Relaxed structures: C2/m Al2O3(100) on Pnma SrSnO3(010)

2 cells of Al2O3(100) on 1 of SrSnO3(010), with [001] along [001]; the film is strained by +1.9% and −1.5% in the plane and −0.3% along its normal. The learned potential PET-MAD placed the film on the substrate, for up to three pairs of terminations. DFT then relaxed up to 6 Å on each side of the interface, with the rest of the substrate held and the rest of the film rigid, and the same atoms of each slab alone.

The interface (32 Al, 78 O, 10 Sn and 10 Sr atoms), relaxed in r2SCAN+rVV10:
130
Lattice="5.7181 0 0 0 5.7189 0 0 0 56" pbc="T T F"
O 0.296 0.087 7.369
O 2.564 2.946 7.37
Sr 0.093 2.667 7.545
Sr 2.773 5.524 7.545
O 4.036 1.17 9.169
O 4.541 4.031 9.165
Sn 2.87 2.846 9.383
Sn 5.71 5.705 9.382
O 1.186 1.665 9.662
O 1.673 4.523 9.66
Sr 2.837 0.162 11.44
O 3.232 2.777 11.412
Sr 0.024 3.024 11.439
O 5.347 5.635 11.411
O 1.242 1.615 13.151
O 1.617 4.475 13.151
Sn 0 0 13.433
Sn 2.859 2.859 13.433
O 4.101 1.244 13.715
O 4.476 4.103 13.715
O 0.38 0.071 15.454
Sr 5.689 2.712 15.454
O 2.479 2.93 15.454
Sr 2.888 5.571 15.454
O 4.101 1.244 17.192
O 4.476 4.103 17.192
Sn 0 0 17.474
Sn 2.859 2.859 17.474
O 1.242 1.615 17.756
O 1.617 4.475 17.756
Sr 2.83 0.148 19.494
O 3.24 2.789 19.494
Sr 0.029 3.007 19.494
O 5.338 5.648 19.494
O 1.255 1.607 21.216
O 1.604 4.466 21.216
Sn 0.002 0.007 21.505
Sn 2.857 2.866 21.506
O 4.12 1.266 21.805
O 4.457 4.125 21.804
O 0.423 0.039 23.517
Sr 5.686 2.763 23.543
O 2.436 2.898 23.518
Sr 2.891 5.622 23.545
O 4.263 1.374 25.157
O 4.316 4.233 25.157
Sn 2.895 2.824 25.492
Sn 5.683 5.683 25.49
O 1.419 1.411 25.876
O 1.449 4.277 25.876
O 2.853 2.838 27.632
O 5.716 5.697 27.62
Al 1.419 1.41 27.778
O 0.223 2.842 27.8
Al 1.427 4.269 27.778
O 2.627 5.702 27.831
Al 4.396 2.841 28.598
Al 4.184 5.7 28.605
O 4.311 1.412 29.586
O 4.309 4.27 29.586
O 1.398 1.412 29.676
O 1.401 4.269 29.676
Al 1.426 2.841 30.683
Al 1.433 5.7 30.68
Al 4.207 1.412 31.438
Al 4.207 4.27 31.438
O 2.998 2.841 31.497
O 3.005 5.701 31.492
O 5.579 2.84 31.594
O 5.585 5.699 31.594
O 4.385 1.414 33.358
O 4.385 4.273 33.358
O 1.24 1.405 33.471
Al 0.036 2.836 33.53
O 1.24 4.265 33.471
Al 0.036 5.696 33.53
Al 2.819 1.405 34.26
Al 2.819 4.265 34.26
O 2.875 2.835 35.261
O 2.875 5.695 35.261
O 5.635 2.843 35.383
O 5.635 5.702 35.383
Al 5.689 1.414 36.384
Al 5.689 4.273 36.384
Al 2.755 2.84 37.115
Al 2.755 5.7 37.115
O 1.552 1.411 37.168
O 1.552 4.271 37.168
O 4.126 1.407 37.287
O 4.126 4.266 37.287
O 2.932 2.844 39.041
O 2.932 5.703 39.041
Al 4.302 1.406 39.213
O 5.505 2.835 39.155
Al 4.302 4.266 39.213
O 5.505 5.695 39.155
Al 1.366 2.835 39.943
Al 1.366 5.694 39.943
O 1.423 1.406 40.944
O 1.423 4.265 40.944
O 4.183 1.413 41.067
O 4.183 4.272 41.067
Al 4.237 2.843 42.067
Al 4.237 5.703 42.067
Al 1.303 1.411 42.798
Al 1.303 4.27 42.798
O 0.1 2.841 42.851
O 0.1 5.701 42.851
O 2.673 2.837 42.97
O 2.673 5.696 42.97
O 1.472 1.408 44.718
O 1.472 4.268 44.718
O 4.025 1.407 44.813
O 4.025 4.266 44.813
Al 2.83 2.837 44.918
Al 2.83 5.696 44.918
Al 5.61 1.407 45.568
Al 5.61 4.266 45.568
O 5.65 2.837 46.553
O 5.65 5.696 46.553
O 2.739 2.836 46.795
O 2.739 5.695 46.795
Al 2.754 1.406 47.826
Al 2.754 4.266 47.826
Al 5.622 2.837 48.369
Al 5.622 5.697 48.369
O 1.139 1.407 48.633
O 4.38 1.407 48.61
O 1.139 4.267 48.633
O 4.38 4.266 48.61

The strained slab of C2/m Al2O3(100) alone (32 Al and 48 O atoms), relaxed in r2SCAN+rVV10:
80
Lattice="5.7181 0 0 0 5.7189 0 0 0 34.56" pbc="T T F"
O 0.195 2.845 6.813
O 2.676 2.845 6.837
O 0.195 5.704 6.814
O 2.676 5.704 6.837
Al 1.431 1.415 7.074
Al 1.431 4.275 7.074
Al 4.3 2.845 7.619
Al 4.3 5.704 7.619
O 4.316 1.415 8.648
O 4.316 4.275 8.648
O 1.405 1.415 8.889
O 1.405 4.275 8.889
Al 1.444 2.845 9.876
Al 1.444 5.705 9.876
Al 4.224 1.415 10.526
Al 4.224 4.275 10.526
O 3.031 2.845 10.622
O 3.031 5.705 10.622
O 5.58 2.844 10.72
O 5.58 5.704 10.72
O 4.383 1.418 12.475
O 4.383 4.277 12.475
O 1.239 1.409 12.588
Al 0.035 2.84 12.646
O 1.239 4.269 12.588
Al 0.035 5.699 12.646
Al 2.818 1.409 13.376
Al 2.818 4.269 13.376
O 2.874 2.839 14.377
O 2.874 5.699 14.377
O 5.634 2.847 14.5
O 5.634 5.706 14.5
Al 5.688 1.418 15.501
Al 5.688 4.277 15.501
Al 2.754 2.844 16.231
Al 2.754 5.704 16.231
O 1.551 1.415 16.285
O 1.551 4.275 16.285
O 4.125 1.411 16.404
O 4.125 4.27 16.404
O 2.93 2.847 18.158
O 2.93 5.707 18.158
Al 4.301 1.41 18.33
O 5.504 2.839 18.271
Al 4.301 4.27 18.33
O 5.504 5.699 18.271
Al 1.365 2.839 19.06
Al 1.365 5.698 19.06
O 1.422 1.41 20.061
O 1.422 4.269 20.061
O 4.181 1.417 20.183
O 4.181 4.276 20.183
Al 4.236 2.847 21.184
Al 4.236 5.707 21.184
Al 1.301 1.415 21.915
Al 1.301 4.274 21.915
O 0.099 2.845 21.968
O 0.099 5.705 21.968
O 2.672 2.841 22.087
O 2.672 5.7 22.087
O 1.471 1.412 23.834
O 1.471 4.272 23.834
O 4.024 1.411 23.93
O 4.024 4.27 23.93
Al 2.829 2.841 24.035
Al 2.829 5.7 24.035
Al 5.609 1.411 24.684
Al 5.609 4.27 24.684
O 5.649 2.841 25.67
O 5.649 5.7 25.67
O 2.737 2.84 25.912
O 2.737 5.699 25.912
Al 2.752 1.41 26.943
Al 2.752 4.269 26.943
Al 5.621 2.841 27.486
Al 5.621 5.701 27.486
O 4.378 1.41 27.727
O 4.378 4.27 27.727
O 1.137 1.411 27.75
O 1.137 4.271 27.75

The interface (32 Al, 78 O, 10 Sn and 10 Sr atoms), relaxed in r2SCAN+rVV10:
130
Lattice="5.7181 0 0 0 5.7189 0 0 0 56" pbc="T T F"
O 1.213 1.623 7.214
O 1.645 4.479 7.228
Sn 2.814 2.834 7.466
Sn 0.049 5.696 7.469
O 4.166 1.301 7.668
O 4.414 4.16 7.668
Sr 5.685 2.729 9.391
Sr 2.895 5.586 9.391
O 0.363 0.06 9.465
O 2.499 2.912 9.463
O 4.093 1.233 11.185
O 4.484 4.094 11.181
Sn 5.715 0 11.476
Sn 2.863 2.859 11.477
O 1.242 1.615 11.752
O 1.617 4.475 11.752
Sr 2.83 0.148 13.49
O 3.24 2.789 13.49
Sr 0.029 3.007 13.49
O 5.338 5.648 13.49
O 1.242 1.615 15.229
O 1.617 4.475 15.229
Sn 0 0 15.511
Sn 2.859 2.859 15.511
O 4.101 1.244 15.793
O 4.476 4.103 15.793
O 0.38 0.071 17.531
Sr 5.689 2.712 17.531
O 2.479 2.93 17.531
Sr 2.888 5.571 17.531
O 4.101 1.244 19.269
O 4.476 4.103 19.269
Sn 0 0 19.551
Sn 2.859 2.859 19.551
O 1.242 1.615 19.833
O 1.617 4.475 19.833
Sr 0.017 3.012 21.535
Sr 2.83 0.16 21.561
O 3.233 2.78 21.563
O 5.349 5.644 21.576
O 1.208 1.672 23.304
O 1.658 4.486 23.329
Sn 2.855 2.857 23.607
Sn 5.703 5.692 23.589
O 4.02 1.204 23.831
O 4.488 4.044 23.821
Sr 0.043 2.584 25.383
O 0.322 0.125 25.521
Sr 2.789 5.56 25.515
O 2.556 2.985 25.755
Al 2.602 3.02 27.68
O 1.119 1.812 27.838
O 4.093 1.794 27.792
O 4.056 4.35 27.805
O 1.154 4.312 27.863
Al 5.46 3.104 28.24
Al 1.156 0.208 28.666
Al 4.049 0.219 28.692
O 2.6 0.233 29.669
O 5.465 0.217 29.708
O 2.62 3.025 29.828
O 5.458 3.034 29.976
Al 1.229 3.067 30.873
Al 3.988 3.068 30.897
Al 2.605 0.136 31.562
Al 5.468 0.122 31.579
O 1.188 4.651 31.646
O 1.184 1.489 31.749
O 4.027 4.657 31.653
O 4.029 1.486 31.754
O 2.61 0.292 33.51
O 5.469 0.292 33.51
O 2.602 2.866 33.624
O 5.461 2.866 33.624
Al 1.173 1.662 33.682
Al 4.032 1.662 33.682
Al 2.601 4.445 34.412
Al 5.46 4.445 34.412
O 1.172 4.502 35.413
O 4.031 4.502 35.413
O 1.179 1.543 35.536
O 4.039 1.543 35.536
Al 2.61 1.597 36.536
Al 5.469 1.597 36.536
O 2.607 3.179 37.32
O 5.467 3.179 37.32
Al 1.177 4.382 37.267
Al 4.036 4.382 37.267
O 2.603 0.034 37.439
O 5.462 0.034 37.439
O 1.18 4.558 39.194
O 4.039 4.558 39.194
O 1.172 1.413 39.307
O 4.031 1.413 39.307
Al 2.602 0.209 39.365
Al 5.462 0.209 39.365
Al 1.172 2.992 40.095
Al 4.031 2.992 40.095
O 2.602 3.049 41.096
O 5.461 3.049 41.096
O 2.609 0.09 41.219
O 5.468 0.09 41.219
Al 1.18 0.144 42.22
Al 4.039 0.144 42.22
O 1.178 1.726 43.004
O 4.037 1.726 43.004
Al 2.607 2.929 42.95
Al 5.466 2.929 42.95
O 1.173 4.3 43.122
O 4.033 4.3 43.122
O 2.604 3.098 44.87
O 5.463 3.098 44.87
O 2.603 5.652 44.966
O 5.462 5.652 44.966
Al 1.174 4.457 45.07
Al 4.033 4.457 45.07
Al 2.603 1.518 45.72
Al 5.462 1.518 45.72
O 1.173 1.557 46.706
O 4.032 1.557 46.706
O 1.173 4.365 46.948
O 4.032 4.365 46.948
Al 2.602 4.38 47.978
Al 5.461 4.38 47.978
Al 1.174 1.53 48.521
Al 4.033 1.53 48.521
O 2.603 0.287 48.762
O 5.462 0.287 48.762
O 2.603 2.765 48.786
O 5.462 2.765 48.786
